Relaxed surfaces of TaRu2 (I4/mmm)

Miller indices refer to the conventional cell with roughly a = 3.1 Å, c = 9.4 Å. A slab's termination, or an adsorbate's site, needn't be the most stable one. Unless it was free, the lattice is the bulk crystal's, which may come from another functional.

A (001) slab (4 Ru and 2 Ta atoms), relaxed in RPBE:
6
Lattice="3.1461 0 0 0 3.1461 0 0 0 22.688" pbc="T T F"
Ru 0 0 7.515
Ta 1.573 1.573 8.886
Ru 0 0 10.431
Ru 1.573 1.573 12.257
Ta 0 0 13.802
Ru 1.573 1.573 15.172

A (001) slab with H added as an adsorbate (1 H, 16 Ru and 8 Ta atoms), relaxed in RPBE with the first 12 atoms held:
25
Lattice="6.2922 0 0 0 6.2922 0 0 0 22.688" pbc="T T F"
Ru 0 0 6.265
Ru 3.146 0 6.265
Ru 0 3.146 6.265
Ru 3.146 3.146 6.265
Ta 1.573 1.573 7.636
Ta 4.719 1.573 7.636
Ta 1.573 4.719 7.636
Ta 4.719 4.719 7.636
Ru 0 0 9.181
Ru 3.146 0 9.181
Ru 0 3.146 9.181
Ru 3.146 3.146 9.181
Ru 1.573 1.573 10.931
Ru 4.719 1.573 10.993
Ru 1.573 4.719 10.993
Ru 4.719 4.719 10.99
Ta 0.008 0.008 12.548
Ta 3.138 0.008 12.548
Ta 0.008 3.138 12.548
Ta 3.138 3.138 12.548
Ru 1.573 1.573 13.925
Ru 4.719 1.573 13.91
Ru 1.573 4.719 13.91
Ru 4.719 4.719 13.896
H 1.573 1.573 15.579

A (001) slab with H added as an adsorbate (1 H, 16 Ru and 8 Ta atoms), relaxed in RPBE with the first 12 atoms held:
25
Lattice="6.2922 0 0 0 6.2922 0 0 0 22.688" pbc="T T F"
Ru 0 0 6.265
Ru 3.146 0 6.265
Ru 0 3.146 6.265
Ru 3.146 3.146 6.265
Ta 1.573 1.573 7.636
Ta 4.719 1.573 7.636
Ta 1.573 4.719 7.636
Ta 4.719 4.719 7.636
Ru 0 0 9.181
Ru 3.146 0 9.181
Ru 0 3.146 9.181
Ru 3.146 3.146 9.181
Ru 1.573 1.348 10.965
Ru 4.719 1.36 10.982
Ru 1.573 4.944 10.965
Ru 4.719 4.932 10.982
Ta 0.011 3.146 12.213
Ta 3.135 3.146 12.213
Ta 0.015 0 12.768
Ta 3.131 0 12.768
Ru 1.573 1.731 13.851
Ru 4.719 1.765 13.887
Ru 4.719 4.527 13.887
Ru 1.573 4.561 13.851
H 4.719 0 14.502

A (001) slab (16 Ru and 8 Ta atoms), relaxed in RPBE with the first 12 atoms held:
24
Lattice="6.2922 0 0 0 6.2922 0 0 0 22.688" pbc="T T F"
Ru 0 0 6.265
Ru 3.146 0 6.265
Ru 0 3.146 6.265
Ru 3.146 3.146 6.265
Ta 1.573 1.573 7.636
Ta 4.719 1.573 7.636
Ta 1.573 4.719 7.636
Ta 4.719 4.719 7.636
Ru 0 0 9.181
Ru 3.146 0 9.181
Ru 0 3.146 9.181
Ru 3.146 3.146 9.181
Ru 1.573 1.367 10.969
Ru 4.719 1.367 10.968
Ru 1.573 4.925 10.969
Ru 4.719 4.925 10.968
Ta -0.001 3.146 12.247
Ta 3.147 3.146 12.247
Ta 0 0 12.759
Ta 3.146 0 12.759
Ru 1.573 1.716 13.856
Ru 4.719 1.717 13.856
Ru 1.573 4.576 13.856
Ru 4.719 4.575 13.856
